Relaxed point defects in Sc2O3 (C2/m)

Each is one defect in a periodic cell, named by the atoms that it adds and removes. Nearby atoms may have rearranged, and its site needn't be the most stable one. Unless it was free, the lattice is the bulk crystal's, which may come from another functional.

O in place of one Sc atom (O46Sc29, charge -4, atomic moments summing to 0.9 μB), relaxed in r2SCAN:
75
Lattice="5.1518 1.5961 7.8576 1.4704 6.3842 -7.8585 -6.6222 7.9803 0.0008" pbc="T T T"
Sc -2.792 11.343 -6.779
Sc 0.715 8.046 -6.36
O -4.036 12.618 -5.287
O 0.538 6.391 -5.231
O 0.517 9.686 -5.142
O -1.726 8.023 -4.973
O -1.857 11.201 -4.814
Sc 2.713 6.41 -4.182
Sc -1.045 6.428 -3.856
Sc -3.986 11.177 -3.919
Sc -1.06 9.606 -3.778
Sc -1.082 12.808 -3.781
O -3.181 9.507 -2.985
O 3.355 8.026 -2.922
O -3.244 12.764 -2.817
O 0.938 3.185 -2.705
O 1.026 6.392 -2.724
O 0.979 9.614 -2.653
O -1.139 7.96 -2.277
O -1.198 4.811 -2.177
O -1.211 11.147 -2.142
O -1.242 14.396 -2.088
Sc 0.8 4.813 -1.481
Sc 0.763 7.987 -1.465
Sc 0.763 11.273 -1.474
Sc 0.624 1.62 -1.353
Sc -2.297 6.375 -1.136
Sc 4.34 8.013 -1.007
Sc -2.361 9.548 -1.035
Sc -2.262 12.771 -0.975
O -4.27 9.717 -0.429
O 2.389 4.766 -0.205
O 2.393 7.987 -0.236
O 2.307 11.174 -0.164
O 6.308 8.13 -0.115
O 0.056 3.228 0.05
O 0.124 6.378 -0.014
O 0.062 9.568 0.026
O -0.089 12.722 -0.032
O -2.27 7.918 0.128
O 4.234 9.694 0.262
O -2.337 11.115 0.337
O -2.287 4.839 0.365
O 4.288 6.388 0.374
O -4.885 6.762 0.423
Sc 2.316 3.056 1.069
Sc 2.356 6.375 1.103
Sc 2.319 9.603 1.093
Sc -0.607 4.839 1.437
Sc -0.737 8.018 1.398
Sc -0.501 14.422 1.384
Sc -0.664 11.2 1.453
O 1.232 8.017 2.193
O 1.144 1.75 2.311
O 1.28 4.848 2.261
O 1.24 11.179 2.271
O -0.956 6.43 2.625
O -1.081 12.788 2.595
O -0.971 9.591 2.691
O 3.255 3.209 3.026
O 3.249 6.415 3.023
O -3.326 8.015 3.16
Sc 1.097 3.221 3.832
Sc 1.069 6.453 3.823
Sc 1.051 9.616 3.801
Sc 4.087 4.812 4.029
Sc -2.577 9.598 4.086
O 1.993 8.089 4.724
O 1.761 4.876 4.952
O -0.656 6.446 5.066
O -0.506 9.623 5.201
O 3.858 3.313 5.653
Sc -0.744 8.046 6.487
Sc 2.731 4.892 6.8
O 1.034 7.133 6.81

Sc in place of one O atom (O44Sc31, charge +1, atomic moments summing to 1.8 μB), loosely relaxed in r2SCAN:
75
Lattice="5.1518 1.5961 7.8576 1.4704 6.3842 -7.8585 -6.6222 7.9803 0.0008" pbc="T T T"
Sc 0.604 8.088 -6.303
O -3.902 12.765 -5.681
O 0.603 6.369 -5.212
O 0.505 9.737 -5.16
O -1.661 7.976 -5
O -1.971 11.203 -4.864
Sc 2.566 6.398 -4.061
Sc -4.061 11.198 -4.044
Sc -0.972 6.406 -3.863
Sc -1.14 9.615 -3.841
Sc -1.128 12.777 -3.601
O 3.312 8.009 -3.008
O -3.323 9.558 -3.03
O -3.307 12.794 -2.938
O 0.893 3.289 -2.736
O 0.928 6.416 -2.726
O 0.89 9.555 -2.719
O -1.314 7.948 -2.252
O -1.304 4.871 -2.231
O -1.329 11.153 -2.172
O -1.232 14.39 -2.163
Sc 0.599 1.731 -1.507
Sc 0.662 4.846 -1.471
Sc 0.658 7.982 -1.477
Sc 0.613 11.111 -1.474
Sc -2.409 6.415 -1.197
Sc 4.252 8.002 -1.122
Sc -2.372 9.574 -1.083
Sc -2.383 12.79 -1.034
O -4.335 9.72 -0.384
O 2.319 11.052 -0.384
O 2.316 4.837 -0.273
O 2.316 7.992 -0.289
O -4.342 6.419 -0.215
O -0.114 3.276 -0.063
O -0.127 9.565 -0.077
O 0 6.424 -0.036
O 0.013 12.709 -0.007
O 4.275 9.576 0.219
O -2.439 4.843 0.296
O 4.273 6.422 0.272
O -2.426 7.979 0.292
O -2.398 11.198 0.28
Sc -4.68 8.212 0.919
Sc 1.974 12.577 0.902
Sc 2.321 3.254 1.078
Sc 2.348 6.423 1.072
Sc 2.388 9.547 1.082
Sc -0.624 4.801 1.345
Sc -0.621 8.034 1.342
Sc 5.908 6.337 1.453
Sc -0.779 11.129 1.457
Sc -3.05 6.425 1.636
O 1.15 1.734 2.179
O 1.252 4.864 2.191
O 1.261 8.003 2.213
O 1.208 11.057 2.163
O -1.134 6.431 2.55
O -0.992 9.528 2.673
O -0.94 12.728 2.672
O 3.281 3.223 2.937
O 3.316 6.439 2.957
O -3.454 7.999 3.01
Sc 1.043 3.235 3.812
Sc 1.064 6.391 3.804
Sc 0.937 9.598 3.812
Sc 4.033 4.816 4.018
Sc -2.618 9.59 4.022
O 1.854 4.836 4.848
O 1.56 8.004 4.961
O -0.604 6.3 5.087
O -0.635 9.671 5.161
O 3.834 3.25 5.625
Sc -0.676 7.972 6.266
Sc 2.808 4.832 6.771

Sc in place of one O atom (O44Sc31, charge +3), relaxed in r2SCAN:
75
Lattice="5.1518 1.5961 7.8576 1.4704 6.3842 -7.8585 -6.6222 7.9803 0.0008" pbc="T T T"
Sc -2.793 11.164 -6.773
Sc 0.867 8.08 -6.43
O -3.959 12.781 -5.716
O 0.604 9.619 -5.154
O 0.571 6.486 -5.133
O -1.9 7.992 -4.889
O -1.878 11.13 -4.872
Sc 2.525 6.39 -4.337
Sc -4.057 11.176 -4.046
Sc -1.152 6.409 -3.879
Sc -1.005 9.546 -3.863
Sc -1.12 12.742 -3.858
O 3.472 7.907 -3.02
O -3.179 12.848 -3.039
O -3.533 9.553 -2.886
O 0.955 3.304 -2.707
O 0.982 9.486 -2.687
O 1.184 6.386 -2.568
O -1.278 4.82 -2.262
O -1.278 7.958 -2.261
O -1.241 11.029 -2.189
Sc 3.039 6.388 -1.719
Sc -5.772 9.606 -1.587
Sc 0.787 11.116 -1.523
Sc 0.574 4.758 -1.365
Sc 0.573 8.014 -1.36
Sc -2.376 6.368 -1.123
Sc -2.398 9.516 -1.132
Sc 4.676 8.252 -0.908
Sc -1.966 12.499 -0.888
O 2.447 4.831 -0.374
O 2.444 7.935 -0.377
O -4.301 6.369 -0.301
O -4.277 9.562 -0.262
O 2.341 11.201 -0.27
O 0.133 3.243 0.05
O -0.009 6.38 -0.007
O 0.132 9.539 0.04
O -0.084 12.704 -0.031
O 4.334 6.387 0.101
O -2.323 7.951 0.213
O -2.337 4.81 0.256
O 4.293 9.73 0.35
O -2.327 11.015 0.361
Sc -4.221 7.967 1.01
Sc 2.311 9.571 1.048
Sc 2.33 3.213 1.056
Sc 2.365 6.385 1.156
Sc -0.671 4.815 1.441
Sc -0.699 7.957 1.452
Sc -0.598 11.104 1.46
Sc 5.773 6.385 1.558
O 1.313 1.609 2.173
O 1.307 4.855 2.186
O 1.292 7.913 2.166
O 1.301 11.162 2.197
O -0.941 6.374 2.681
O -0.882 9.542 2.687
O -0.866 12.697 2.697
O 3.609 6.388 2.787
O -3.292 7.967 2.913
O 3.272 3.246 2.998
Sc 1.142 3.193 3.838
Sc 0.923 6.389 3.836
Sc 1.048 9.558 3.806
Sc 4.156 4.808 4.019
Sc -2.564 9.595 3.971
O 1.826 7.943 4.832
O 1.719 4.835 4.918
O -0.673 6.411 5.17
O -0.645 9.507 5.157
O 3.948 3.328 5.674
Sc -0.831 7.976 6.441
Sc 2.757 4.859 6.739
O 5.083 1.659 7.827

Sc in place of one O atom (O44Sc31, charge +5), loosely relaxed in r2SCAN:
75
Lattice="5.1518 1.5961 7.8576 1.4704 6.3842 -7.8585 -6.6222 7.9803 0.0008" pbc="T T T"
Sc -2.805 11.106 -6.772
Sc 0.954 8.095 -6.459
O -3.963 12.77 -5.615
O 0.623 9.621 -5.15
O 0.679 6.519 -5.114
O -1.904 7.923 -4.851
O -1.882 11.039 -4.881
Sc 2.608 6.409 -4.276
Sc -4.063 11.153 -4.079
Sc -1.191 12.68 -4.017
Sc -0.955 6.393 -3.925
Sc -0.92 9.483 -3.849
O 3.677 7.902 -2.909
O -2.983 12.897 -2.912
O -3.824 9.466 -2.818
O 1.02 3.45 -2.738
O 0.998 9.348 -2.686
O 0.407 12.815 -2.653
O 1.236 6.391 -2.531
O -1.324 4.913 -2.379
O -1.315 7.875 -2.279
O -1.25 10.803 -2.201
Sc -5.685 9.682 -1.697
Sc 3.047 6.432 -1.583
Sc 0.874 11.051 -1.562
Sc 0.546 4.795 -1.339
Sc 0.535 7.975 -1.302
Sc -2.507 6.367 -1.19
Sc 4.956 8.384 -1.14
Sc -2.465 9.439 -1.147
Sc -1.885 12.334 -1.008
O 4.954 6.371 -0.671
O 2.562 4.92 -0.262
O -4.372 6.327 -0.222
O 2.508 7.836 -0.237
O -4.308 9.598 -0.249
O 2.35 11.119 -0.2
O 0.024 12.535 -0.025
O 0.099 0.11 0.139
O 0.241 3.313 0.086
O 0.082 6.37 0.082
O 0.189 9.465 0.086
O -2.335 4.821 0.202
O -2.366 7.909 0.193
O 4.391 9.698 0.272
O -2.293 10.958 0.345
Sc 2.364 3.253 1.047
Sc -4.317 7.977 0.98
Sc 2.431 9.503 1.031
Sc 2.159 6.374 1.274
Sc -0.697 4.801 1.429
Sc -0.745 7.983 1.45
Sc -0.526 11.086 1.427
Sc 5.803 6.438 1.504
O 1.338 11.133 2.243
O 1.374 1.67 2.276
O 1.242 4.882 2.332
O 1.237 7.884 2.29
O 3.813 6.461 2.529
O -1.013 6.377 2.64
O -0.796 12.703 2.647
O -0.824 9.551 2.77
O -3.309 7.962 2.853
O 3.267 3.394 2.979
Sc 1.146 9.524 3.704
Sc -2.643 9.667 3.747
Sc 1.105 3.26 3.834
Sc 4.266 4.91 3.932
Sc 0.642 6.447 3.941
O 1.334 7.999 5.044
O 1.322 4.913 5.085
O -1.405 9.478 5.398
O 3.964 3.675 5.632
Sc -0.888 7.923 6.561
Sc 2.691 4.891 6.702

Sc in place of one O atom (O44Sc31, charge -1), loosely relaxed in r2SCAN:
75
Lattice="5.1518 1.5961 7.8576 1.4704 6.3842 -7.8585 -6.6222 7.9803 0.0008" pbc="T T T"
Sc -2.803 11.153 -6.743
Sc 0.769 8.029 -6.404
O -3.921 12.711 -5.725
O 0.532 6.387 -5.144
O 0.508 9.571 -5.141
O -1.906 7.986 -4.91
O -1.876 11.182 -4.876
Sc 2.605 6.381 -4.332
Sc -4.097 11.214 -4.035
Sc -1.148 6.39 -3.847
Sc -1.085 9.569 -3.817
Sc -1.075 12.777 -3.796
O -3.319 9.6 -2.978
O -3.215 12.818 -2.953
O 3.393 7.914 -2.948
O 0.929 3.25 -2.696
O 0.946 9.51 -2.678
O -1.334 4.822 -2.225
O -1.322 7.947 -2.245
O -1.224 11.103 -2.193
O -1.167 14.376 -2.233
Sc 2.604 6.379 -1.723
Sc -5.907 9.629 -1.476
Sc 0.73 11.12 -1.475
Sc 0.474 4.746 -1.345
Sc 0.479 8.026 -1.34
Sc -2.377 6.376 -1.103
Sc -2.397 9.587 -1.112
Sc 4.587 8.078 -1.008
Sc -2.039 12.664 -1.001
O 2.334 4.812 -0.355
O 2.336 7.951 -0.35
O -4.277 6.37 -0.274
O -4.287 9.583 -0.307
O 2.329 11.178 -0.269
O -0.083 12.762 -0.053
O -0.012 3.178 0.034
O 6.565 7.994 -0.04
O 0.022 9.593 0.047
O -0.098 6.383 0.061
O 4.246 6.395 0.228
O -2.36 7.997 0.238
O -2.367 4.774 0.276
O 4.249 9.6 0.315
O -2.367 11.13 0.322
Sc -4.28 7.996 1.037
Sc 2.296 3.224 1.074
Sc 2.309 6.379 1.134
Sc 2.281 9.543 1.052
Sc 5.898 6.376 1.432
Sc -0.724 4.809 1.469
Sc -0.732 7.959 1.463
Sc -0.683 11.141 1.454
O 1.252 1.652 2.144
O 1.229 4.785 2.197
O 1.227 7.975 2.184
O 1.241 11.184 2.194
O -0.955 6.389 2.731
O -0.944 9.576 2.71
O -0.962 12.771 2.674
O -3.311 7.978 2.912
O 3.264 3.19 2.989
O 3.276 6.374 2.966
Sc 1.074 3.155 3.822
Sc 1.042 6.36 3.797
Sc 1.058 9.592 3.787
Sc 4.071 4.786 4.038
Sc -2.545 9.569 4.035
O 1.831 4.773 4.898
O 1.787 7.979 4.884
O -0.526 6.352 5.175
O -0.519 9.615 5.168
O 3.916 3.251 5.663
Sc -0.715 7.981 6.354
Sc 2.754 4.788 6.762

Sc in place of one O atom (O44Sc31, charge -3), loosely relaxed in r2SCAN:
75
Lattice="5.1518 1.5961 7.8576 1.4704 6.3842 -7.8585 -6.6222 7.9803 0.0008" pbc="T T T"
Sc -2.812 11.166 -6.736
Sc 0.772 8.033 -6.411
O -3.937 12.727 -5.724
O 0.481 6.4 -5.188
O 0.488 9.581 -5.155
O -1.932 7.99 -4.896
O -1.882 11.184 -4.881
Sc 2.558 6.388 -4.288
Sc -4.106 11.255 -4.028
Sc -1.138 6.39 -3.841
Sc -1.088 9.572 -3.817
Sc -1.083 12.773 -3.793
O 3.484 7.957 -2.957
O -3.313 9.598 -2.983
O -3.148 12.781 -2.957
O 0.926 3.182 -2.704
O 0.932 9.579 -2.687
O -1.315 4.818 -2.224
O -1.311 7.95 -2.239
O -1.23 11.079 -2.188
O -1.174 14.363 -2.234
Sc 2.663 6.384 -1.707
Sc 0.534 4.738 -1.39
Sc 0.528 8.023 -1.383
Sc -5.931 9.612 -1.446
Sc 0.703 11.135 -1.445
Sc -2.365 6.377 -1.11
Sc -2.395 9.556 -1.118
Sc 4.517 8.104 -1.016
Sc -2.101 12.64 -1.007
O 2.343 4.781 -0.327
O -4.283 6.372 -0.285
O 2.339 7.982 -0.335
O -4.288 9.553 -0.311
O 2.328 11.208 -0.276
O -0.05 6.385 0.046
O 6.555 7.981 -0.034
O -0.095 12.759 -0.044
O 0.028 3.173 0.053
O 0.053 9.606 0.064
O 4.225 6.386 0.187
O -2.361 4.791 0.286
O -2.356 7.98 0.257
O 4.248 9.66 0.32
O -2.366 11.078 0.322
Sc 2.271 9.553 1.047
Sc 2.287 3.212 1.075
Sc 2.303 6.382 1.13
Sc -4.29 7.985 1.053
Sc -0.688 4.804 1.437
Sc 5.873 6.384 1.413
Sc -0.704 7.957 1.44
Sc -0.695 11.136 1.461
O 1.251 1.635 2.156
O 1.235 4.777 2.209
O 1.234 7.971 2.194
O 1.231 11.197 2.194
O -0.951 6.383 2.717
O -0.938 9.565 2.711
O -0.981 12.772 2.658
O -3.326 7.973 2.926
O 3.283 3.192 2.977
O 3.268 6.365 2.97
Sc 1.058 3.122 3.836
Sc 1.044 6.353 3.792
Sc 1.061 9.598 3.789
Sc 4.076 4.786 4.042
Sc -2.565 9.567 4.05
O 1.835 4.775 4.898
O 1.795 7.975 4.883
O -0.53 6.354 5.177
O -0.527 9.608 5.174
O 3.915 3.286 5.669
Sc -0.743 7.98 6.364
Sc 2.755 4.816 6.755

Sc in place of one O atom (O44Sc31, charge +2, atomic moments summing to 0.9 μB), loosely relaxed in r2SCAN:
75
Lattice="5.1518 1.5961 7.8576 1.4704 6.3842 -7.8585 -6.6222 7.9803 0.0008" pbc="T T T"
Sc -2.799 11.166 -6.775
Sc 0.872 8.06 -6.429
O -3.945 12.751 -5.728
O 0.592 9.611 -5.16
O 0.578 6.477 -5.134
O -1.894 7.985 -4.883
O -1.872 11.125 -4.877
Sc 2.58 6.391 -4.291
Sc -4.05 11.191 -4.053
Sc -1.126 6.406 -3.873
Sc -1.006 9.546 -3.861
Sc -1.111 12.739 -3.852
O 3.492 7.957 -2.979
O -3.159 12.798 -3.005
O -3.524 9.552 -2.89
O 0.953 3.301 -2.712
O 0.976 9.491 -2.693
O 1.134 6.386 -2.567
O -1.28 4.818 -2.256
O -1.283 7.962 -2.251
O -1.229 11.018 -2.192
Sc 2.982 6.39 -1.719
Sc -5.771 9.603 -1.59
Sc 0.785 11.12 -1.526
Sc 0.568 4.753 -1.363
Sc 0.569 8.021 -1.361
Sc -2.386 6.371 -1.123
Sc -2.402 9.518 -1.127
Sc 4.65 8.24 -0.934
Sc -1.999 12.511 -0.922
O 2.431 4.817 -0.366
O 2.431 7.958 -0.366
O -4.301 6.368 -0.31
O -4.278 9.556 -0.271
O 2.343 11.199 -0.275
O -0.002 6.384 0.006
O 0.124 9.542 0.041
O -0.08 12.7 -0.042
O 0.13 3.241 0.052
O 4.339 6.389 0.096
O -2.335 7.95 0.226
O -2.335 4.81 0.255
O 4.3 9.725 0.351
O -2.327 11.02 0.356
Sc -4.254 7.967 1.026
Sc 2.315 9.57 1.047
Sc 2.324 3.212 1.054
Sc 2.369 6.386 1.132
Sc -0.672 4.809 1.444
Sc -0.699 7.96 1.449
Sc -0.604 11.115 1.447
Sc 5.787 6.392 1.549
O 1.321 1.635 2.167
O 1.297 4.859 2.198
O 1.282 7.922 2.177
O 1.299 11.155 2.194
O -0.943 6.377 2.679
O -0.888 9.549 2.681
O -0.872 12.702 2.69
O 3.6 6.393 2.794
O -3.305 7.968 2.934
O 3.279 3.252 2.999
Sc 1.152 3.181 3.828
Sc 0.94 6.385 3.821
Sc 1.056 9.558 3.798
Sc 4.155 4.811 4.017
Sc -2.554 9.6 3.979
O 1.834 7.944 4.831
O 1.735 4.838 4.919
O -0.656 6.407 5.162
O -0.633 9.507 5.152
O 3.964 3.335 5.675
Sc -0.836 7.972 6.438
Sc 2.76 4.852 6.738
O 5.093 1.656 7.826

Sc in place of one O atom (O44Sc31, charge +4, atomic moments summing to 0.5 μB), relaxed in r2SCAN:
75
Lattice="5.1518 1.5961 7.8576 1.4704 6.3842 -7.8585 -6.6222 7.9803 0.0008" pbc="T T T"
Sc -2.784 11.152 -6.764
Sc 0.892 8.071 -6.44
O -3.951 12.782 -5.682
O 0.62 9.613 -5.157
O 0.601 6.489 -5.132
O -1.899 7.978 -4.884
O -1.872 11.111 -4.869
Sc 2.558 6.386 -4.328
Sc -4.055 11.168 -4.049
Sc -1.118 6.407 -3.893
Sc -0.973 9.521 -3.867
Sc -1.11 12.71 -3.906
O -3.086 12.883 -2.957
O 3.569 7.876 -2.943
O -3.628 9.542 -2.846
O 0.973 3.345 -2.717
O 0.988 9.436 -2.694
O 1.156 6.385 -2.565
O -1.3 4.813 -2.298
O -1.301 7.952 -2.271
O -1.227 10.979 -2.204
Sc 2.932 6.397 -1.667
Sc -5.735 9.617 -1.618
Sc 0.829 11.104 -1.559
Sc 0.533 4.749 -1.348
Sc 0.529 8.021 -1.338
Sc -2.377 6.367 -1.129
Sc -2.415 9.507 -1.137
Sc 4.689 8.296 -0.948
Sc -1.966 12.46 -0.934
O 2.423 4.849 -0.345
O -4.296 6.366 -0.28
O 2.42 7.926 -0.344
O -4.286 9.565 -0.24
O 2.332 11.192 -0.244
O 4.405 6.389 -0.055
O -0.075 12.699 -0.052
O -0.038 6.378 -0.015
O 0.134 9.54 0.039
O 0.155 3.246 0.063
O -2.333 4.799 0.248
O -2.326 7.955 0.211
O 4.301 9.719 0.338
O -2.33 11.031 0.347
Sc -4.213 7.972 1.017
Sc 2.327 3.225 1.057
Sc 2.319 9.565 1.06
Sc 2.351 6.388 1.19
Sc -0.67 4.804 1.439
Sc -0.705 7.96 1.448
Sc -0.568 11.113 1.424
Sc 5.764 6.392 1.538
O 1.33 1.611 2.215
O 1.306 4.87 2.221
O 1.281 7.9 2.191
O 1.309 11.163 2.22
O -0.952 6.37 2.666
O 3.694 6.397 2.715
O -0.878 9.558 2.666
O -0.837 12.694 2.683
O -3.279 7.969 2.921
O 3.272 3.273 3.003
Sc 1.143 3.195 3.848
Sc 1.031 9.548 3.808
Sc 0.866 6.398 3.855
Sc -2.545 9.632 3.914
Sc 4.209 4.829 4
O 1.769 7.937 4.86
O 1.581 4.84 4.98
O -0.757 6.437 5.167
O -0.721 9.488 5.152
O 3.963 3.385 5.659
Sc -0.797 7.978 6.48
Sc 2.733 4.866 6.727
O 5.097 1.662 7.818

Sc in place of one O atom (O44Sc31, charge -2, atomic moments summing to 0.9 μB), loosely relaxed in r2SCAN:
75
Lattice="5.1518 1.5961 7.8576 1.4704 6.3842 -7.8585 -6.6222 7.9803 0.0008" pbc="T T T"
Sc -2.807 11.162 -6.747
Sc 0.769 8.03 -6.413
O -3.931 12.705 -5.729
O 0.516 6.39 -5.155
O 0.499 9.576 -5.151
O -1.919 7.987 -4.898
O -1.878 11.174 -4.882
Sc 2.59 6.382 -4.328
Sc -4.096 11.213 -4.043
Sc -1.138 6.393 -3.835
Sc -1.081 9.567 -3.817
Sc -1.084 12.774 -3.799
O 3.424 7.948 -2.98
O -3.318 9.592 -2.981
O -3.201 12.788 -2.981
O 0.934 3.228 -2.706
O 0.947 9.536 -2.686
O -1.315 4.822 -2.218
O -1.309 7.951 -2.233
O -1.231 11.086 -2.194
O -1.186 14.364 -2.236
Sc 2.71 6.381 -1.684
Sc -5.927 9.623 -1.465
Sc 0.712 11.126 -1.463
Sc 0.53 4.753 -1.371
Sc 0.529 8.017 -1.365
Sc -2.37 6.379 -1.106
Sc -2.401 9.566 -1.116
Sc 4.529 8.093 -1.017
Sc -2.088 12.65 -1.006
O 2.339 4.79 -0.316
O -4.284 6.369 -0.288
O 2.34 7.975 -0.32
O -4.293 9.565 -0.314
O 2.327 11.197 -0.276
O 0.017 3.179 0.045
O 6.554 7.985 -0.036
O -0.093 12.756 -0.049
O -0.059 6.385 0.056
O 0.049 9.596 0.057
O 4.233 6.386 0.227
O -2.362 4.788 0.28
O -2.361 7.988 0.251
O 4.245 9.642 0.323
O -2.367 11.093 0.321
Sc -4.297 7.986 1.047
Sc 2.292 3.213 1.071
Sc 2.302 6.381 1.148
Sc 2.275 9.554 1.055
Sc 5.887 6.379 1.419
Sc -0.715 7.959 1.446
Sc -0.703 4.808 1.45
Sc -0.691 11.137 1.454
O 1.247 1.651 2.144
O 1.23 4.784 2.21
O 1.228 7.974 2.198
O 1.235 11.191 2.194
O -0.959 6.388 2.722
O -0.947 9.569 2.709
O -0.973 12.77 2.665
O -3.321 7.974 2.919
O 3.27 3.199 2.982
O 3.276 6.375 2.976
Sc 1.072 3.156 3.818
Sc 1.034 6.365 3.798
Sc 1.053 9.588 3.788
Sc 4.078 4.788 4.041
Sc -2.56 9.568 4.042
O 1.831 4.782 4.9
O 1.793 7.979 4.888
O -0.537 6.353 5.174
O -0.533 9.611 5.169
O 3.911 3.276 5.662
Sc -0.745 7.982 6.362
Sc 2.755 4.808 6.757
